Relaxed structures from a DFT study of an O vacancy near the interface of SiO2 on the polar faces of GaN

They can include metastable forms and reference structures, such as a clean host or a free molecule. Learned potentials proposed many of the starting structures, and made any amorphous part.

A reaction's end (Ga79H8N75O72Si33), relaxed in HSE06:
267
Lattice="11.4786 0 0 -0.4415 11.4701 0 0.483 -0.349 25.1699" pbc="T T T"
N 8.475 7.235 0.526
N 2.319 8.878 0.455
N 4.613 11.149 0.624
N 9.4 4.213 0.72
N 3.241 5.764 0.736
N 0.134 6.508 0.744
N 5.429 8.046 0.708
N 6.266 4.911 0.758
N 10.729 9.596 0.844
N 1.909 0.49 0.868
N 10.333 1.218 0.923
N 7.218 1.956 0.913
N 1.029 3.499 0.871
N 7.74 10.385 0.864
N 4.133 2.752 0.982
Ga 4.091 9.382 1.233
Ga 8.032 5.463 1.279
Ga 1.898 7.094 1.281
Ga 10.273 7.769 1.272
Ga 7.218 8.58 1.342
Ga 1.048 10.119 1.337
Ga 6.778 0.146 1.403
Ga 3.739 0.914 1.371
Ga 11.14 4.768 1.386
Ga 5.018 6.234 1.383
Ga 0.582 1.733 1.516
Ga 8.998 2.462 1.454
Ga 5.902 3.217 1.538
Ga 2.784 4.025 1.452
Ga 9.474 10.92 1.51
N 4.116 9.351 3.232
N 3.702 0.922 3.348
N 11.17 4.757 3.343
N 8.087 5.529 3.269
N 5.014 6.291 3.322
N 1.922 7.083 3.26
N 10.274 7.813 3.26
N 7.217 8.57 3.293
N 1.045 10.105 3.297
N 6.781 0.154 3.362
N 0.608 1.711 3.435
N 8.981 2.47 3.403
N 5.9 3.223 3.45
N 2.792 4.012 3.384
N 9.444 10.881 3.431
Ga 0.144 6.561 3.914
Ga 5.441 8.085 3.931
Ga 2.373 8.852 3.941
Ga 1.935 0.411 3.981
Ga 10.315 1.203 4.043
Ga 7.223 1.934 4.026
Ga 4.115 2.713 4.005
Ga 1.025 3.506 4.012
Ga 9.397 4.27 3.981
Ga 6.344 5.032 3.988
Ga 3.243 5.81 3.95
Ga 8.533 7.294 3.952
Ga 10.765 9.577 3.965
Ga 7.666 10.348 3.988
Ga 4.573 11.112 3.969
N 1.924 0.416 5.937
N 4.121 2.728 5.95
N 1.029 3.497 5.946
N 9.4 4.269 5.933
N 6.341 5.037 5.934
N 3.263 5.807 5.893
N 0.156 6.567 5.885
N 8.539 7.309 5.915
N 5.463 8.087 5.901
N 2.381 8.865 5.901
N 10.774 9.598 5.917
N 7.678 10.355 5.941
N 4.584 11.121 5.929
N 10.323 1.196 5.987
N 7.221 1.948 5.962
Ga 3.691 0.927 6.545
Ga 2.797 4.034 6.534
Ga 11.175 4.778 6.526
Ga 1.938 7.076 6.508
Ga 6.797 0.158 6.575
Ga 0.622 1.704 6.589
Ga 8.985 2.475 6.575
Ga 5.902 3.25 6.557
Ga 8.089 5.542 6.604
Ga 5.022 6.309 6.569
Ga 10.3 7.835 6.555
Ga 7.224 8.583 6.584
Ga 4.146 9.343 6.574
Ga 1.043 10.111 6.587
Ga 9.45 10.861 6.58
N 1.964 7.082 8.437
N 6.814 0.164 8.522
N 3.695 0.938 8.489
N 8.984 2.463 8.514
N 5.901 3.259 8.502
N 2.786 4.058 8.466
N 11.169 4.775 8.465
N 5.038 6.309 8.53
N 10.295 7.855 8.509
N 7.241 8.591 8.546
N 4.165 9.343 8.545
N 9.474 10.863 8.531
N 0.648 1.708 8.561
N 8.078 5.537 8.57
N 1.044 10.117 8.564
Ga 4.102 2.764 9.041
Ga 0.188 6.579 9.005
Ga 10.32 1.188 9.125
Ga 7.207 1.966 9.14
Ga 1.037 3.546 9.109
Ga 9.415 4.245 9.142
Ga 2.375 8.831 9.146
Ga 4.596 11.163 9.106
Ga 1.974 0.413 9.196
Ga 6.305 5.018 9.24
Ga 3.264 5.818 9.16
Ga 8.551 7.318 9.209
Ga 5.504 8.06 9.208
Ga 7.72 10.374 9.208
Ga 10.764 9.603 9.266
N 4.043 2.799 10.923
N 0.25 6.589 10.873
N 10.365 1.212 11.053
N 7.17 1.966 11.084
N 0.995 3.572 11.095
N 9.405 4.219 11.082
N 3.281 5.824 11.081
N 2.426 8.842 11.1
N 7.781 10.402 11.134
N 4.577 11.187 11.063
N 8.551 7.299 11.188
N 5.523 8.08 11.227
N 2.003 0.436 11.253
N 6.254 4.988 11.254
N 10.803 9.554 11.291
Ga 0.632 1.753 11.47
Ga 4.188 9.389 11.467
Ga 11.145 4.903 11.582
Ga 6.836 0.165 11.72
Ga 3.816 1.077 11.709
Ga 8.965 2.431 11.707
Ga 5.773 3.143 11.701
Ga 2.794 4.067 11.739
Ga 10.382 7.663 11.677
Ga 8.061 5.478 11.762
Ga 1.936 7.04 11.774
Ga 7.308 8.659 11.886
Ga 1.123 10.053 11.894
Ga 4.953 6.31 11.965
Ga 9.537 10.948 12.011
O 10.667 6.017 13.072
O 4.873 2.002 13.17
H 2.731 3.914 13.267
H 1.713 6.921 13.281
O 8.741 1.882 13.427
O 6.047 11.113 13.398
H 1.283 2.127 13.505
O 8.205 5.277 13.546
H 0.834 1.525 13.626
O 7.398 8.879 13.702
O 1.349 9.72 13.664
O 4.727 6.381 13.788
Si 9.561 0.692 14.153
Si 9.636 5.49 14.226
Si 6.907 10.237 14.439
Si 4.921 2.348 14.779
O 6.015 3.562 14.844
O 10.141 4.093 14.846
O 3.061 8.024 14.97
Si 2.261 9.433 14.951
O 3.381 10.614 14.972
O 8.185 11.122 14.977
Si 3.855 6.618 15.127
O 10.599 1.479 15.176
O 3.47 2.839 15.293
O 2.758 5.402 15.298
O 9.645 6.673 15.328
O 0.949 3.338 15.623
O 5.371 1.104 15.695
O 5.879 10.057 15.689
Si 10.854 2.985 15.779
Si 2.435 3.931 15.897
O 7.338 5.737 16.028
Si 4.597 11.005 15.972
Si 6.73 4.22 16.142
O 1.398 9.51 16.297
Si 8.494 6.826 16.437
O 4.723 6.68 16.541
O 8.135 8.399 16.628
O 7.84 3.179 16.659
O 10.389 9.822 16.87
O 10.292 3.071 17.315
O 5.569 4.333 17.269
O 2.54 4.025 17.483
Si 0.384 9.548 17.521
Si 8.912 9.548 17.483
O 4.114 10.779 17.493
O 7.942 10.819 17.696
Si 5.221 5.814 17.845
O 9.075 6.384 17.875
Si 8.786 3.043 17.971
O 0.449 8.135 18.327
O 0.806 10.763 18.525
O 6.565 6.262 18.692
O 8.505 1.687 18.781
Si 2.665 4.778 18.89
O 4.011 5.688 18.902
Si 4.774 -0.225 19.025
Si 7.901 0.207 18.991
O 8.395 4.227 19.02
O 9.281 9.101 19
O 1.394 5.744 19.146
Si 8.112 5.828 19.051
O 6.315 0.217 19.163
O 3.893 1.108 19.288
Si 0.936 7.232 19.583
O 2.765 3.575 19.942
O 3.929 10 20.003
Si 1.099 -0.223 20.072
O 2.232 7.94 20.237
Si 3.038 2.035 20.31
Si 9.338 10.013 20.344
O 8.05 10.981 20.336
O 1.576 1.299 20.352
O 8.576 6.465 20.456
O 10.593 11.019 20.472
O 11.188 7.058 20.648
Si 2.794 9.29 20.93
O 1.559 10.325 21.034
Si 9.718 7.272 21.281
O 9.393 8.851 21.447
O 3.917 2.171 21.658
O 5.344 0.055 22.355
O 3.215 8.886 22.449
Si 4.822 1.497 22.8
O 9.629 6.728 22.827
O 5.725 8.986 23.432
O 6.037 2.273 23.546
O 4.94 4.515 23.514
O 9.809 2.252 23.637
O 11.075 4.617 23.563
O 2.347 5.075 23.583
O 1.114 7.674 23.56
O 8.376 4.418 23.659
O 6.98 6.588 23.679
O 7.804 -0.231 23.827
O 1.138 1.196 23.758
O 4.286 6.943 23.834
Si 2.303 8.709 23.797
Ga 5.616 10.729 23.793
O 9.924 10.668 23.844
O 8.333 8.655 23.852
O 1.703 10.225 23.882
O 3.711 1.074 23.97
Ga 6.614 4.022 23.972
Ga 0.78 5.916 23.953
Si 8.533 7.07 23.959
Ga 10.873 0.908 24.119
Si 9.809 3.789 24.066
Si 3.795 5.413 24.11
Si 5.748 7.587 24.111
Si 2.338 0.301 24.282
Si 8.461 10.187 24.266
H 1.519 3.096 25.02
H 11.156 9.365 24.999
H 7.68 1.57 25.059
H 4.689 2.416 25.137

A reaction's end (Ga79H8N75O72Si33), relaxed in HSE06:
267
Lattice="11.4786 0 0 -0.4415 11.4701 0 0.483 -0.349 25.1699" pbc="T T T"
N 8.478 7.221 0.526
N 2.323 8.864 0.453
N 4.618 11.133 0.623
N 9.404 4.199 0.716
N 3.246 5.749 0.731
N 0.139 6.494 0.739
N 5.432 8.032 0.706
N 6.27 4.896 0.757
N 10.732 9.581 0.842
N 1.913 0.475 0.865
N 10.336 1.203 0.921
N 7.222 1.941 0.914
N 1.033 3.484 0.866
N 7.743 10.371 0.865
N 4.137 2.736 0.978
Ga 4.094 9.368 1.232
Ga 8.036 5.447 1.278
Ga 1.903 7.079 1.278
Ga 10.277 7.753 1.271
Ga 7.221 8.566 1.342
Ga 1.051 10.104 1.334
Ga 6.781 0.131 1.406
Ga 3.743 0.899 1.368
Ga 2.788 4.01 1.447
Ga 11.145 4.753 1.381
Ga 5.022 6.219 1.381
Ga 0.586 1.718 1.513
Ga 9.002 2.448 1.453
Ga 5.906 3.202 1.538
Ga 9.478 10.906 1.51
N 4.119 9.335 3.23
N 3.707 0.906 3.344
N 11.173 4.74 3.337
N 8.09 5.51 3.268
N 5.018 6.273 3.32
N 1.926 7.065 3.257
N 10.278 7.795 3.259
N 7.22 8.553 3.294
N 1.048 10.087 3.294
N 6.784 0.137 3.365
N 0.61 1.694 3.431
N 8.983 2.453 3.402
N 5.903 3.206 3.45
N 2.796 3.994 3.378
N 9.447 10.863 3.432
Ga 3.246 5.79 3.95
Ga 0.148 6.541 3.911
Ga 8.536 7.275 3.948
Ga 5.443 8.067 3.929
Ga 2.376 8.834 3.939
Ga 1.939 0.394 3.976
Ga 10.318 1.186 4.041
Ga 7.227 1.918 4.028
Ga 4.117 2.696 4.006
Ga 1.029 3.489 4.007
Ga 9.402 4.252 3.981
Ga 6.347 5.014 3.989
Ga 10.769 9.56 3.965
Ga 7.669 10.331 3.989
Ga 4.574 11.095 3.969
N 1.928 0.398 5.926
N 1.033 3.477 5.936
N 9.404 4.248 5.933
N 6.344 5.016 5.935
N 3.266 5.786 5.892
N 0.16 6.543 5.881
N 8.541 7.286 5.912
N 5.463 8.066 5.9
N 2.384 8.846 5.899
N 10.778 9.577 5.92
N 7.679 10.336 5.946
N 4.583 11.103 5.93
N 10.324 1.176 5.984
N 7.224 1.93 5.965
N 4.123 2.707 5.95
Ga 2.796 4.012 6.54
Ga 11.182 4.752 6.53
Ga 1.94 7.055 6.506
Ga 10.305 7.808 6.545
Ga 6.793 0.142 6.572
Ga 3.686 0.909 6.553
Ga 0.628 1.686 6.583
Ga 8.99 2.454 6.579
Ga 5.902 3.229 6.56
Ga 8.092 5.518 6.605
Ga 5.023 6.286 6.569
Ga 7.226 8.558 6.576
Ga 4.148 9.324 6.574
Ga 1.051 10.098 6.584
Ga 9.454 10.844 6.579
N 1.966 7.062 8.433
N 6.806 0.149 8.524
N 3.684 0.917 8.494
N 0.651 1.687 8.534
N 8.992 2.44 8.52
N 5.904 3.236 8.507
N 2.784 4.032 8.467
N 11.177 4.744 8.465
N 5.04 6.284 8.529
N 10.298 7.817 8.5
N 7.24 8.563 8.542
N 4.169 9.323 8.548
N 9.476 10.84 8.542
N 8.08 5.513 8.573
N 1.055 10.107 8.558
Ga 4.099 2.742 9.045
Ga 0.196 6.541 9.004
Ga 10.354 1.183 9.126
Ga 7.214 1.95 9.144
Ga 1.038 3.498 9.147
Ga 9.426 4.225 9.145
Ga 2.374 8.811 9.14
Ga 4.583 11.148 9.108
Ga 1.952 0.417 9.242
Ga 6.306 4.994 9.244
Ga 3.262 5.79 9.158
Ga 8.554 7.291 9.207
Ga 5.501 8.033 9.204
Ga 10.79 9.558 9.212
Ga 7.702 10.349 9.165
N 4.045 2.776 10.926
N 0.253 6.564 10.872
N 10.381 1.179 11.048
N 7.183 1.952 11.096
N 0.994 3.534 11.092
N 9.416 4.193 11.09
N 3.282 5.806 11.075
N 2.422 8.82 11.094
N 7.753 10.368 11.117
N 4.577 11.167 11.072
N 8.551 7.274 11.191
N 5.522 8.059 11.227
N 1.992 0.421 11.251
N 6.258 4.966 11.26
N 10.82 9.51 11.266
Ga 4.18 9.365 11.455
Ga 11.172 4.864 11.588
Ga 9.528 10.888 11.645
Ga 6.816 0.161 11.712
Ga 3.787 1.059 11.708
Ga 8.99 2.4 11.688
Ga 5.765 3.122 11.71
Ga 2.775 4.04 11.742
Ga 10.385 7.614 11.683
Ga 0.624 1.755 11.84
Ga 8.066 5.444 11.767
Ga 1.94 7.018 11.77
Ga 7.296 8.613 11.889
Ga 1.147 10.065 11.889
Ga 4.945 6.28 11.965
O 10.667 6.009 13.073
O 4.891 2.009 13.18
H 2.792 3.956 13.271
H 1.714 6.906 13.279
H 10.409 -0.129 13.409
H 0.578 1.794 13.387
O 8.83 1.838 13.422
O 6.092 11.154 13.41
O 8.214 5.262 13.555
O 7.421 8.897 13.695
O 1.343 9.703 13.658
O 4.738 6.388 13.79
Si 9.637 5.51 14.24
Si 9.561 0.807 14.374
Si 6.916 10.243 14.439
Si 4.927 2.358 14.787
O 6.033 3.562 14.876
O 10.14 4.141 14.922
Si 2.262 9.435 14.945
O 3.063 8.029 14.963
O 3.388 10.613 14.969
O 8.209 11.111 14.99
Si 3.858 6.625 15.125
O 3.482 2.853 15.308
O 2.762 5.413 15.304
O 9.63 6.719 15.316
O 10.502 1.551 15.444
O 5.377 1.106 15.697
O 0.952 3.371 15.703
O 5.888 10.065 15.684
Si 10.86 3.088 15.907
Si 2.453 3.945 15.916
O 7.34 5.76 16.03
Si 4.599 11.009 15.97
Si 6.74 4.24 16.168
O 1.402 9.519 16.294
Si 8.493 6.85 16.444
O 4.722 6.7 16.541
O 7.862 3.214 16.7
O 8.137 8.424 16.652
O 10.397 9.837 16.877
O 5.586 4.367 17.298
O 10.303 3.229 17.439
O 2.596 4.049 17.5
Si 0.395 9.557 17.522
Si 8.923 9.57 17.501
O 4.13 10.783 17.495
O 7.971 10.858 17.708
Si 5.223 5.854 17.854
O 9.073 6.388 17.878
Si 8.779 3.109 18.039
O 0.453 8.14 18.322
O 0.823 10.768 18.528
O 6.561 6.335 18.69
O 8.52 1.726 18.812
Si 2.69 4.802 18.906
O 4.023 5.73 18.923
Si 4.791 -0.212 19.025
Si 7.92 0.24 19.007
O 9.293 9.126 19.018
O 8.332 4.273 19.084
Si 8.096 5.881 19.068
O 6.332 0.234 19.163
O 1.407 5.756 19.155
O 3.912 1.125 19.282
Si 0.943 7.245 19.584
O 2.796 3.598 19.958
O 3.943 10.015 20.005
Si 1.118 -0.202 20.07
O 2.234 7.966 20.232
O 1.594 1.322 20.338
Si 3.059 2.051 20.308
O 8.068 11.008 20.349
Si 9.357 10.042 20.359
O 8.568 6.533 20.461
O 10.612 11.05 20.472
O 11.193 7.073 20.646
Si 2.806 9.308 20.931
O 1.579 10.353 21.039
Si 9.73 7.303 21.29
O 9.427 8.886 21.466
O 3.933 2.167 21.66
O 5.358 0.047 22.352
O 3.223 8.89 22.447
Si 4.83 1.485 22.802
O 9.638 6.733 22.826
O 5.729 8.973 23.429
O 4.949 4.508 23.507
O 9.815 2.24 23.632
O 6.041 2.261 23.555
O 11.077 4.608 23.558
O 2.354 5.057 23.578
O 1.128 7.657 23.55
O 8.382 4.41 23.654
O 6.984 6.575 23.676
O 7.809 -0.242 23.828
O 1.142 1.182 23.754
O 4.288 6.932 23.83
Si 2.31 8.697 23.794
Ga 5.622 10.715 23.794
O 9.927 10.656 23.845
Ga 0.787 5.902 23.949
O 8.331 8.643 23.853
O 1.697 10.209 23.883
O 3.715 1.053 23.964
Ga 6.62 4.012 23.972
Si 8.537 7.059 23.959
Ga 10.876 0.896 24.117
Si 9.814 3.777 24.062
Si 3.801 5.4 24.105
Si 5.751 7.574 24.108
Si 2.34 0.284 24.278
Si 8.464 10.175 24.268
H 1.523 3.08 25.015
H 11.158 9.351 24.997
H 7.682 1.554 25.06
H 4.7 2.402 25.134
